Relaxed structures: P63/m Ca5P3O12F(11-20) on P-1 HfZrO4(101) [baddeleyite (-101)]

1 cell of Ca5P3O12F(11-20) on 3 of HfZrO4(101), with [0001] along [10-1]; the film is strained by −1.8% and −3.5% in the plane and +2.2% along its normal. The learned potential PET-MAD placed the film on the substrate, for up to three pairs of terminations. DFT then relaxed up to 6 Å on each side of the interface, with the rest of the substrate held and the rest of the film rigid, and the same atoms of each slab alone.

The interface (40 Ca, 8 F, 30 Hf, 216 O, 24 P and 30 Zr atoms), relaxed in r2SCAN+rVV10:
348
Lattice="0.001 6.738 0 -15.5807 0 0 0 0 53.76" pbc="T T F"
O -10.732 0.855 6.844
O -5.539 0.855 6.844
O -0.345 0.855 6.844
O -11.562 3.836 7.766
O -6.369 3.836 7.766
O -1.175 3.836 7.766
Zr -10.504 5.802 7.788
Zr -5.311 5.802 7.788
Zr -0.117 5.802 7.788
O -14.284 4.189 7.982
O -9.09 4.189 7.982
O -3.897 4.189 7.982
Zr -15.431 2.324 8.167
Zr -10.237 2.324 8.167
Zr -5.044 2.324 8.167
O -14.566 0.339 8.832
O -9.373 0.339 8.832
O -4.179 0.339 8.832
O -12.019 6.022 9.021
O -6.826 6.022 9.021
O -1.632 6.022 9.021
Hf -12.77 4.038 9.464
Hf -7.577 4.038 9.464
Hf -2.383 4.038 9.464
O -11.665 2.04 9.673
O -6.472 2.04 9.673
O -1.278 2.04 9.673
O -14.171 2.516 10.002
O -8.978 2.516 10.002
O -3.784 2.516 10.002
Hf -13.134 0.568 10.215
Hf -7.94 0.568 10.215
Hf -2.746 0.568 10.215
O -13.795 5.343 10.742
O -8.601 5.343 10.742
O -3.408 5.343 10.742
O -11.218 4.213 10.933
O -6.024 4.213 10.933
O -0.831 4.213 10.933
Zr -10.557 2.322 11.599
Zr -5.363 2.322 11.599
Zr -0.17 2.322 11.599
O -11.595 0.323 11.749
O -6.402 0.323 11.749
O -1.208 0.323 11.749
O -14.259 0.786 11.998
O -9.065 0.786 11.998
O -3.871 0.786 11.998
Zr -15.313 5.521 12.103
Zr -10.12 5.521 12.103
Zr -4.926 5.521 12.103
O -14.664 3.595 12.775
O -9.47 3.595 12.775
O -4.277 3.595 12.775
O -12.077 2.486 12.966
O -6.883 2.486 12.966
O -1.69 2.486 12.966
Hf -12.727 0.533 13.577
Hf -7.534 0.533 13.577
Hf -2.34 0.533 13.577
O -11.692 5.287 13.725
O -6.499 5.287 13.725
O -1.305 5.287 13.725
O -14.185 5.774 13.98
O -8.991 5.774 13.98
O -3.798 5.774 13.98
Hf -13.151 3.79 14.128
Hf -7.957 3.79 14.128
Hf -2.764 3.79 14.128
O -13.801 1.837 14.74
O -8.608 1.837 14.74
O -3.414 1.837 14.74
O -11.214 0.728 14.93
O -6.02 0.728 14.93
O -0.827 0.728 14.93
Zr -10.567 5.521 15.575
Zr -5.374 5.521 15.575
Zr -0.18 5.521 15.575
O -11.621 3.54 15.715
O -6.427 3.54 15.715
O -1.234 3.54 15.715
O -14.269 4.016 15.958
O -9.076 4.016 15.958
O -3.882 4.016 15.958
Zr -15.323 2.035 16.098
Zr -10.129 2.035 16.098
Zr -4.936 2.035 16.098
O -14.677 0.089 16.743
O -9.484 0.089 16.743
O -4.29 0.089 16.743
O -12.089 5.718 16.934
O -6.896 5.718 16.934
O -1.702 5.718 16.934
Hf -12.74 3.766 17.545
Hf -7.546 3.766 17.545
Hf -2.352 3.766 17.545
O -11.705 1.782 17.693
O -6.512 1.782 17.693
O -1.318 1.782 17.693
O -14.198 2.268 17.948
O -9.005 2.268 17.948
O -3.811 2.268 17.948
Hf -13.164 0.285 18.096
Hf -7.97 0.285 18.096
Hf -2.777 0.285 18.096
O -13.814 5.07 18.708
O -8.62 5.07 18.708
O -3.426 5.07 18.708
O -11.226 3.961 18.898
O -6.033 3.961 18.898
O -0.839 3.961 18.898
Zr -10.581 2.016 19.544
Zr -5.387 2.016 19.544
Zr -0.193 2.016 19.544
O -11.634 0.034 19.683
O -6.441 0.034 19.683
O -1.247 0.034 19.683
O -14.283 0.511 19.926
O -9.089 0.511 19.926
O -3.895 0.511 19.926
Zr -15.335 5.267 20.066
Zr -10.142 5.267 20.066
Zr -4.948 5.267 20.066
O -14.69 3.322 20.711
O -9.496 3.322 20.711
O -4.302 3.322 20.711
O -12.102 2.213 20.902
O -6.909 2.213 20.902
O -1.715 2.213 20.902
Hf -12.771 0.266 21.54
Hf -7.563 0.282 21.532
Hf -2.355 0.263 21.516
O -1.345 4.997 21.635
O -11.707 5.022 21.684
O -6.521 5.044 21.668
O -14.208 5.479 21.912
O -9.012 5.51 21.911
O -3.843 5.517 21.93
Hf -13.183 3.487 22.053
Hf -7.987 3.526 22.065
Hf -2.784 3.516 22.059
O -13.842 1.559 22.691
O -8.648 1.609 22.692
O -3.439 1.567 22.666
O -0.831 0.408 22.85
O -11.277 0.456 22.946
O -6.108 0.456 22.966
Zr -0.223 5.213 23.491
Zr -10.571 5.264 23.515
Zr -5.387 5.272 23.504
O -11.64 3.276 23.646
O -6.391 3.345 23.623
O -1.225 3.259 23.64
O -14.29 3.714 23.922
O -9.083 3.795 23.947
O -3.861 3.792 23.902
Zr -10.182 1.772 24.099
Zr -4.907 1.826 24.061
Zr -15.426 1.679 24.154
O -9.36 6.565 24.627
O -14.609 6.433 24.653
O -4.3 6.575 24.696
O -1.675 5.452 24.865
O -11.893 5.436 25.037
O -6.843 5.411 25.095
Hf -12.909 3.372 25.38
O -1.436 1.406 25.532
Hf -7.542 3.446 25.486
Hf -2.341 3.473 25.499
O -6.472 1.678 25.56
O -11.67 1.619 25.76
O -14.177 1.857 25.808
O -9.006 2.063 25.85
Hf -7.845 0.22 25.886
O -3.861 2.106 25.858
Hf -13.185 6.69 25.999
Hf -2.86 6.724 26.029
O -13.58 4.717 26.656
O -3.094 4.828 26.788
F -0.841 3.52 26.959
O -7.245 3.706 27.37
O -9.122 6.599 27.496
Ca -10.378 2.108 27.729
Ca -5.367 2.276 27.672
O -6.836 0.429 27.926
O -3.64 0.636 28.037
O -13.54 0.051 28.182
O -12.643 2.344 28.447
P -8.189 0.312 28.659
Ca -2.03 4.005 28.776
Ca -13.718 4.338 28.784
O -4.191 3.777 29.034
P -12.648 0.962 29.107
O -11.224 0.445 29.183
O -8.66 1.667 29.21
O -1.774 6.207 29.198
O -10.319 3.921 29.281
P -2.865 0.546 29.364
O -2.113 1.856 29.661
Ca -7.921 3.845 29.68
O -8.204 6.122 29.846
Ca -0.005 0.76 29.92
O -15.213 3.041 30.041
O -5.944 2.485 30.133
P -5.056 3.759 30.281
O -5.993 4.948 30.365
O -13.29 0.907 30.506
O -3.75 0.265 30.598
O -14.937 5.405 30.59
P -10.939 3.965 30.669
O -12.484 4.085 30.659
Ca -6.098 0.357 31.067
P -15.508 4.083 31.134
Ca -9.835 0.555 31.154
O -1.441 4.107 31.35
O -10.63 2.681 31.477
O -10.457 5.15 31.523
O -4.209 3.765 31.57
O -1.077 0.555 31.988
Ca -2.698 2.229 32.221
F -7.884 3.789 32.215
Ca -12.984 2.293 32.319
Ca -2.851 5.588 32.31
Ca -13.08 5.652 32.261
F -7.931 0.604 32.355
O -14.784 3.795 32.461
O -5.273 1.753 33.046
O -14.41 0.579 33.144
O -11.66 0.551 33.06
O -5.224 6.042 33.075
P -0.342 0.556 33.349
Ca -5.974 3.93 33.406
Ca -9.737 3.928 33.474
O -12.021 3.921 33.66
O -3.266 0.546 33.877
P -4.799 0.558 33.866
O -2.668 3.924 33.982
O -0.799 1.788 34.138
O -0.777 6.068 34.156
P -10.764 0.558 34.303
O -9.864 1.795 34.318
O -9.859 6.058 34.312
Ca -7.821 0.56 34.594
Ca -0.192 3.923 34.684
O -13.73 2.687 34.959
P -12.831 3.925 34.974
O -13.735 5.163 34.966
O -7.216 2.696 35.139
O -7.238 5.155 35.127
O -5.346 0.561 35.296
O -4.75 3.937 35.399
P -3.217 3.927 35.411
O -11.574 0.564 35.617
Ca -13.86 0.555 35.805
Ca -2.047 0.555 35.872
P -7.674 3.927 35.931
O -9.188 3.939 36.13
O -2.741 2.697 36.201
O -11.937 3.916 36.215
O -2.763 5.157 36.208
O -8.854 0.556 36.749
Ca -10.514 2.244 37.022
Ca -5.29 2.238 37.019
F -0.086 3.928 36.983
Ca -10.531 5.607 37.02
Ca -5.276 5.613 37.019
F -0.141 0.561 37.055
O -6.951 3.925 37.291
O -3.869 0.568 37.824
O -13.066 1.787 37.84
O -13.043 6.066 37.829
O -6.618 0.546 37.911
P -8.132 0.556 38.11
Ca -13.764 3.93 38.167
Ca -1.947 3.928 38.236
O -4.231 3.921 38.421
O -11.056 0.546 38.638
P -12.59 0.558 38.627
O -10.459 3.924 38.743
O -8.59 1.788 38.9
O -8.567 6.068 38.918
P -2.973 0.558 39.064
O -2.073 1.795 39.08
O -2.069 6.058 39.073
Ca -0.031 0.56 39.355
Ca -7.982 3.923 39.445
O -5.94 2.687 39.72
P -5.041 3.925 39.736
O -5.945 5.163 39.727
O -15.007 2.696 39.9
O -15.028 5.155 39.888
O -13.136 0.561 40.057
O -12.54 3.937 40.16
P -11.007 3.927 40.172
O -3.784 0.564 40.378
Ca -9.837 0.555 40.633
Ca -6.069 0.555 40.566
P -15.464 3.927 40.692
O -1.397 3.939 40.891
O -10.569 2.685 40.97
O -4.157 3.9 40.984
O -10.534 5.141 40.989
O -1.082 0.504 41.42
F -7.957 0.325 41.768
Ca -13.027 2.249 41.757
Ca -2.695 2.289 41.769
F -7.861 3.841 41.775
Ca -13.066 5.594 41.822
Ca -2.797 5.632 41.777
O -14.731 3.928 42.048
O -14.418 0.606 42.592
O -5.524 1.661 42.617
O -5.156 5.979 42.639
O -11.666 0.519 42.661
P -0.36 0.59 42.766
Ca -9.695 3.9 43.084
Ca -5.963 3.852 43.054
O -12.015 3.856 43.302
P -4.835 0.536 43.419
O -3.316 0.735 43.38
O -0.822 1.87 43.464
O -2.64 4.095 43.472
O -0.781 6.16 43.656
O -9.785 1.738 43.762
P -10.768 0.59 43.904
Ca -7.709 0.609 43.963
O -9.877 6.055 44.032
Ca -0.269 3.961 44.115
O -13.794 5.212 44.347
O -13.857 2.762 44.591
P -12.91 3.968 44.574
O -7.317 2.704 44.701
O -7.234 5.155 44.728
O -5.381 0.489 44.842
O -4.586 3.642 44.963
P -3.101 4.027 44.955
Ca -13.916 0.594 45.053
O -11.598 0.61 45.211
Ca -1.979 0.748 45.305
P -7.689 3.898 45.589
O -2.166 3.041 45.657
O -9.208 3.922 45.745
O -3.026 5.417 45.66
O -12.142 4.104 45.873
Ca -5.328 5.403 46.151
Ca -10.568 5.495 46.184
F -0.051 0.505 46.34
O -6.96 4.031 46.919

The strained slab of P63/m Ca5P3O12F(11-20) alone (40 Ca, 8 F, 96 O and 24 P atoms), relaxed in r2SCAN+rVV10:
168
Lattice="0.001 6.738 0 -15.5807 0 0 0 0 33.6" pbc="T T F"
O -8.875 0.632 6.915
F -0.17 3.89 7.516
Ca -10.487 2.04 7.65
Ca -5.253 2.147 7.611
O -3.695 0.749 7.967
O -6.612 0.575 8.066
P -8.128 0.539 8.238
O -12.786 2.04 8.164
O -13.637 6.402 8.161
Ca -13.821 4.111 8.525
O -4.222 3.983 8.601
O -11.216 0.271 8.844
Ca -1.905 3.967 8.775
P -12.702 0.648 8.862
O -10.441 3.859 8.974
O -8.595 1.803 9.077
O -8.481 6.095 9.149
P -2.902 0.606 9.247
O -1.952 6.139 9.21
O -2.006 1.844 9.468
Ca -15.539 0.589 9.698
O -5.939 2.687 9.779
Ca -8.104 3.987 9.857
P -5.047 3.958 9.909
O -6.028 5.108 10.059
O -15.012 2.776 10.187
O -13.157 0.713 10.348
O -14.992 5.229 10.333
P -10.976 3.91 10.399
O -12.494 4.116 10.448
O -3.779 0.487 10.529
Ca -6.105 0.53 10.739
Ca -9.856 0.49 10.772
O -4.138 3.886 11.145
P -15.448 3.959 11.052
O -10.659 2.616 11.181
O -1.39 3.97 11.224
O -10.279 5.033 11.199
O -1.079 0.542 11.771
F -7.952 0.491 12.038
Ca -2.741 2.224 12.01
Ca -13.017 2.271 12.038
F -7.857 3.709 12.053
Ca -2.786 5.614 12.064
Ca -13.114 5.666 12.064
O -14.727 3.897 12.4
O -11.656 0.54 12.836
O -5.258 1.788 12.83
O -5.254 6.068 12.843
O -14.416 0.591 12.928
P -0.346 0.563 13.129
Ca -5.979 3.937 13.186
Ca -9.742 3.935 13.255
O -12.026 3.928 13.44
P -4.804 0.565 13.646
O -3.27 0.553 13.657
O -2.673 3.931 13.762
O -0.804 1.795 13.919
O -0.782 6.075 13.937
P -10.769 0.566 14.083
O -9.868 1.803 14.098
O -9.864 6.065 14.092
Ca -7.826 0.568 14.374
Ca -0.197 3.93 14.464
O -13.735 2.694 14.739
O -13.74 5.17 14.746
P -12.836 3.932 14.755
O -7.221 2.703 14.919
O -7.242 5.163 14.907
O -5.35 0.568 15.076
O -4.755 3.944 15.179
P -3.221 3.934 15.191
O -11.579 0.571 15.397
Ca -13.864 0.562 15.585
Ca -2.051 0.562 15.652
P -7.679 3.934 15.711
O -9.192 3.946 15.91
O -2.746 2.704 15.981
O -11.942 3.923 15.995
O -2.768 5.164 15.989
O -8.859 0.563 16.529
F -0.146 0.568 16.835
Ca -5.295 2.245 16.799
Ca -10.519 2.252 16.802
F -0.091 3.935 16.763
Ca -10.535 5.614 16.8
Ca -5.281 5.621 16.799
O -6.956 3.932 17.071
O -3.873 0.575 17.604
O -13.071 1.794 17.62
O -13.048 6.073 17.61
O -6.623 0.553 17.691
P -8.137 0.563 17.89
Ca -13.769 3.937 17.947
Ca -1.952 3.935 18.016
O -4.236 3.928 18.202
P -12.595 0.565 18.408
O -11.061 0.553 18.419
O -10.463 3.931 18.524
O -8.594 1.795 18.68
O -8.572 6.075 18.698
P -2.978 0.566 18.845
O -2.078 1.803 18.86
O -2.074 6.065 18.854
Ca -0.036 0.568 19.135
Ca -7.987 3.93 19.225
O -5.945 2.694 19.5
P -5.045 3.932 19.516
O -5.95 5.17 19.507
O -15.012 2.703 19.68
O -15.033 5.163 19.668
O -13.141 0.568 19.837
O -12.545 3.944 19.94
P -11.012 3.934 19.952
O -3.788 0.571 20.158
Ca -6.074 0.562 20.346
Ca -9.842 0.562 20.413
P -15.469 3.934 20.472
O -1.402 3.946 20.671
O -10.574 2.692 20.75
O -4.162 3.907 20.764
O -10.539 5.148 20.769
O -1.087 0.511 21.2
F -7.962 0.332 21.548
Ca -13.031 2.257 21.537
Ca -2.7 2.297 21.549
F -7.866 3.848 21.555
Ca -13.071 5.601 21.603
Ca -2.802 5.639 21.558
O -14.736 3.936 21.828
O -11.671 0.527 22.441
O -14.423 0.613 22.372
O -5.528 1.668 22.397
O -5.161 5.986 22.419
P -0.364 0.597 22.546
Ca -5.968 3.859 22.834
Ca -9.7 3.907 22.864
O -12.02 3.863 23.082
P -4.84 0.543 23.199
O -3.321 0.743 23.16
O -0.827 1.877 23.244
O -2.645 4.103 23.252
O -0.785 6.167 23.436
O -9.79 1.745 23.542
P -10.772 0.597 23.684
Ca -7.713 0.616 23.744
O -9.881 6.062 23.812
Ca -0.274 3.968 23.895
O -13.799 5.219 24.128
O -13.862 2.769 24.372
P -12.914 3.975 24.354
O -7.321 2.711 24.481
O -7.238 5.162 24.508
O -5.386 0.496 24.622
O -4.59 3.649 24.743
P -3.106 4.034 24.735
Ca -13.921 0.601 24.833
O -11.602 0.618 24.991
Ca -1.984 0.755 25.085
O -2.17 3.048 25.438
P -7.694 3.905 25.369
O -3.031 5.425 25.44
O -9.213 3.929 25.525
O -12.146 4.111 25.654
Ca -5.333 5.41 25.931
Ca -10.573 5.502 25.964
F -0.056 0.512 26.121
O -6.965 4.038 26.699

The interface (40 Ca, 8 F, 30 Hf, 216 O, 24 P and 30 Zr atoms), relaxed in r2SCAN+rVV10:
348
Lattice="0.001 6.738 0 -15.5807 0 0 0 0 53.76" pbc="T T F"
O -12.523 5.844 6.845
O -7.329 5.844 6.845
O -2.135 5.844 6.845
O -11.714 2.094 7.746
O -6.52 2.094 7.746
O -1.327 2.094 7.746
Hf -12.764 4.057 7.772
Hf -7.571 4.057 7.772
Hf -2.377 4.057 7.772
O -14.162 2.438 7.952
O -8.968 2.438 7.952
O -3.774 2.438 7.952
Hf -13.022 0.579 8.155
Hf -7.829 0.579 8.155
Hf -2.635 0.579 8.155
O -13.919 5.322 8.785
O -8.725 5.322 8.785
O -3.532 5.322 8.785
O -11.277 4.267 9.014
O -6.083 4.267 9.014
O -0.889 4.267 9.014
Zr -10.499 2.293 9.448
Zr -5.305 2.293 9.448
Zr -0.112 2.293 9.448
O -11.627 0.296 9.658
O -6.433 0.296 9.658
O -1.24 0.296 9.658
O -14.265 0.764 9.975
O -9.071 0.764 9.975
O -3.878 0.764 9.975
Zr -15.325 5.556 10.199
Zr -10.131 5.556 10.199
Zr -4.938 5.556 10.199
O -14.655 3.598 10.734
O -9.462 3.598 10.734
O -4.268 3.598 10.734
O -12.056 2.464 10.938
O -6.862 2.464 10.938
O -1.669 2.464 10.938
Hf -12.726 0.568 11.564
Hf -7.533 0.568 11.564
Hf -2.339 0.568 11.564
O -11.705 5.305 11.727
O -6.512 5.305 11.727
O -1.318 5.305 11.727
O -14.192 5.781 11.991
O -8.998 5.781 11.991
O -3.805 5.781 11.991
Hf -13.147 3.766 12.097
Hf -7.953 3.766 12.097
Hf -2.759 3.766 12.097
O -13.801 1.837 12.739
O -8.608 1.837 12.739
O -3.414 1.837 12.739
O -11.214 0.728 12.929
O -6.02 0.728 12.929
O -0.827 0.728 12.929
Zr -10.567 5.521 13.574
Zr -5.374 5.521 13.574
Zr -0.18 5.521 13.574
O -11.621 3.54 13.714
O -6.427 3.54 13.714
O -1.234 3.54 13.714
O -14.269 4.016 13.957
O -9.076 4.016 13.957
O -3.882 4.016 13.957
Zr -15.323 2.035 14.097
Zr -10.129 2.035 14.097
Zr -4.936 2.035 14.097
O -14.677 0.089 14.742
O -9.484 0.089 14.742
O -4.29 0.089 14.742
O -12.089 5.718 14.933
O -6.896 5.718 14.933
O -1.702 5.718 14.933
Hf -12.74 3.766 15.544
Hf -7.546 3.766 15.544
Hf -2.352 3.766 15.544
O -11.705 1.782 15.692
O -6.512 1.782 15.692
O -1.318 1.782 15.692
O -14.198 2.268 15.947
O -9.005 2.268 15.947
O -3.811 2.268 15.947
Hf -13.164 0.285 16.095
Hf -7.97 0.285 16.095
Hf -2.777 0.285 16.095
O -13.814 5.07 16.707
O -8.62 5.07 16.707
O -3.426 5.07 16.707
O -11.226 3.961 16.897
O -6.033 3.961 16.897
O -0.839 3.961 16.897
Zr -10.581 2.016 17.543
Zr -5.387 2.016 17.543
Zr -0.193 2.016 17.543
O -11.634 0.034 17.682
O -6.441 0.034 17.682
O -1.247 0.034 17.682
O -14.283 0.511 17.925
O -9.089 0.511 17.925
O -3.895 0.511 17.925
Zr -15.335 5.267 18.065
Zr -10.142 5.267 18.065
Zr -4.948 5.267 18.065
O -14.69 3.322 18.71
O -9.496 3.322 18.71
O -4.302 3.322 18.71
O -12.102 2.213 18.901
O -6.909 2.213 18.901
O -1.715 2.213 18.901
Hf -12.753 0.261 19.512
Hf -7.559 0.261 19.512
Hf -2.366 0.261 19.512
O -11.718 5.015 19.66
O -6.524 5.015 19.66
O -1.331 5.015 19.66
O -14.211 5.501 19.915
O -9.017 5.501 19.915
O -3.823 5.501 19.915
Hf -13.176 3.517 20.063
Hf -7.983 3.517 20.063
Hf -2.789 3.517 20.063
O -13.827 1.565 20.675
O -8.633 1.565 20.675
O -3.44 1.565 20.675
O -11.24 0.456 20.865
O -6.046 0.456 20.865
O -0.852 0.456 20.865
Zr -0.212 5.25 21.508
Zr -10.588 5.269 21.526
Zr -5.38 5.252 21.531
O -1.242 3.246 21.626
O -11.644 3.297 21.659
O -6.457 3.278 21.672
O -3.915 3.721 21.885
O -14.282 3.755 21.905
O -9.111 3.751 21.888
Zr -4.957 1.736 22.017
Zr -15.351 1.759 22.031
Zr -10.15 1.771 22.035
O -4.298 6.547 22.683
O -14.7 6.556 22.662
O -9.491 6.599 22.691
O -1.747 5.391 22.848
O -12.056 5.447 22.963
O -6.88 5.441 22.951
Hf -12.776 3.513 23.48
Hf -7.585 3.511 23.495
Hf -2.355 3.452 23.463
O -6.538 1.518 23.617
O -1.377 1.496 23.62
O -11.786 1.583 23.602
O -14.275 2.039 23.892
O -3.85 1.97 23.902
O -9.049 2.051 23.935
Hf -7.967 0.022 24.094
Hf -13.242 0.071 24.058
Hf -2.731 6.662 24.129
O -3.541 4.675 24.614
O -8.783 4.805 24.602
O -13.86 4.817 24.66
O -0.916 3.685 24.839
O -11.34 3.666 25.045
O -6.276 3.662 25.021
Zr -5.257 1.62 25.369
Zr -10.617 1.705 25.477
Zr -0.255 1.713 25.5
O -1.17 6.39 25.519
O -11.704 6.658 25.557
O -6.506 6.603 25.732
O -3.972 0.098 25.774
O -14.299 0.337 25.837
O -9.143 0.304 25.825
Zr -10.313 5.197 25.861
Zr -4.965 4.931 25.975
Zr -15.306 4.971 26.011
O -4.571 2.962 26.65
O -15.074 3.071 26.787
F -1.752 1.762 27.007
O -10.909 1.965 27.359
O -9.027 4.848 27.493
Ca -7.771 0.342 27.719
Ca -12.793 0.51 27.668
O -11.321 5.414 27.938
O -14.498 5.63 28.053
O -4.575 5.025 28.2
O -5.501 0.573 28.432
P -9.963 5.293 28.656
Ca -0.539 2.247 28.797
Ca -4.414 2.566 28.779
O -13.952 2.027 29.024
P -5.49 5.931 29.102
O -0.785 4.453 29.2
O -6.914 5.408 29.162
O -9.487 6.648 29.208
O -7.826 2.153 29.273
P -15.278 5.531 29.375
O -0.454 0.1 29.676
Ca -10.221 2.084 29.704
O -9.939 4.361 29.841
Ca -2.566 5.731 29.916
O -12.206 0.728 30.126
O -2.94 1.27 30.054
P -13.092 2.003 30.275
O -12.153 3.189 30.366
O -4.867 5.887 30.51
O -5.661 2.322 30.649
O -3.21 3.637 30.588
O -14.398 5.247 30.612
P -7.204 2.199 30.661
P -2.643 2.318 31.14
Ca -12.048 5.337 31.065
Ca -8.306 5.526 31.145
O -1.129 2.344 31.354
O -7.513 0.915 31.469
O -7.691 3.381 31.515
O -13.943 2.004 31.561
O -1.491 5.529 31.986
Ca -15.45 0.464 32.218
F -10.263 2.022 32.209
Ca -5.163 0.53 32.32
Ca -15.298 3.825 32.312
Ca -5.068 3.89 32.257
F -10.211 5.578 32.35
O -3.368 2.038 32.468
O -12.874 6.728 33.045
O -12.921 4.279 33.073
O -6.489 5.524 33.058
O -3.738 5.553 33.143
P -2.225 5.531 33.347
Ca -12.174 2.167 33.404
Ca -8.411 2.164 33.473
O -6.126 2.158 33.658
O -14.882 5.521 33.875
P -13.348 5.532 33.864
O -15.479 2.161 33.981
O -1.768 0.025 34.137
O -1.789 4.305 34.155
O -8.285 0.032 34.317
O -8.288 4.295 34.31
P -7.384 5.533 34.302
Ca -10.326 5.535 34.592
Ca -2.375 2.16 34.682
O -4.418 0.924 34.957
P -5.317 2.162 34.973
O -4.412 3.399 34.964
O -10.932 0.933 35.137
O -10.91 3.392 35.125
O -12.802 5.535 35.294
P -14.931 2.163 35.409
O -13.398 2.173 35.397
O -6.574 5.539 35.615
Ca -4.288 5.53 35.803
P -10.474 2.163 35.929
Ca -0.52 5.53 35.87
O -8.96 2.175 36.128
O -15.407 0.934 36.199
O -6.211 2.152 36.213
O -15.384 3.393 36.207
O -9.293 5.531 36.748
Ca -12.858 0.475 37.017
Ca -7.634 0.481 37.02
F -2.481 2.164 36.981
Ca -7.616 3.844 37.018
Ca -12.871 3.85 37.017
F -2.426 5.536 37.053
O -11.197 2.162 37.289
O -5.082 0.024 37.838
O -5.104 4.303 37.828
O -14.279 5.543 37.822
O -11.529 5.52 37.91
P -10.015 5.531 38.108
Ca -4.383 2.167 38.165
Ca -0.62 2.164 38.234
O -13.916 2.158 38.42
O -7.092 5.521 38.637
P -5.558 5.532 38.626
O -7.689 2.161 38.742
O -9.559 0.025 38.898
O -9.58 4.305 38.916
O -0.494 0.032 39.078
O -0.498 4.295 39.072
P -15.174 5.533 39.063
Ca -10.165 2.16 39.443
Ca -2.536 5.535 39.353
O -12.208 0.924 39.718
P -13.107 2.162 39.734
O -12.202 3.399 39.725
O -3.141 0.933 39.898
O -3.119 3.392 39.886
O -5.012 5.535 40.055
P -7.141 2.163 40.17
O -5.607 2.173 40.158
O -14.364 5.539 40.377
Ca -12.078 5.53 40.564
Ca -8.311 5.53 40.632
P -2.684 2.163 40.69
O -1.17 2.175 40.89
O -7.579 0.922 40.968
O -13.99 2.136 40.982
O -7.613 3.378 40.987
O -1.485 5.479 41.418
Ca -15.453 0.526 41.767
Ca -5.122 0.486 41.755
F -10.286 2.078 41.774
Ca -5.081 3.83 41.821
Ca -15.35 3.869 41.776
F -10.191 5.3 41.767
O -3.417 2.165 42.046
O -12.991 4.216 42.637
O -3.73 5.58 42.59
O -12.624 6.636 42.615
O -6.481 5.494 42.659
P -2.207 5.565 42.764
Ca -12.184 2.089 43.052
Ca -8.453 2.137 43.082
O -6.133 2.092 43.301
P -13.313 5.51 43.417
O -14.832 5.71 43.378
O -1.746 0.106 43.462
O -15.508 2.332 43.47
O -1.786 4.397 43.654
O -8.362 6.713 43.76
P -7.38 5.564 43.903
O -8.27 4.292 44.031
Ca -10.439 5.584 43.962
Ca -2.298 2.197 44.113
O -4.353 3.449 44.346
O -4.291 0.999 44.59
P -5.238 2.204 44.572
O -10.831 0.941 44.699
O -10.914 3.392 44.727
O -12.767 5.463 44.84
O -13.562 1.878 44.962
P -15.047 2.263 44.953
Ca -4.232 5.569 45.051
O -6.55 5.585 45.209
Ca -0.588 5.722 45.303
P -10.458 2.135 45.587
O -0.402 1.278 45.656
O -8.939 2.158 45.743
O -15.121 3.654 45.658
O -6.006 2.34 45.872
Ca -12.819 3.64 46.149
Ca -7.579 3.732 46.182
F -2.516 5.479 46.339
O -11.187 2.267 46.917
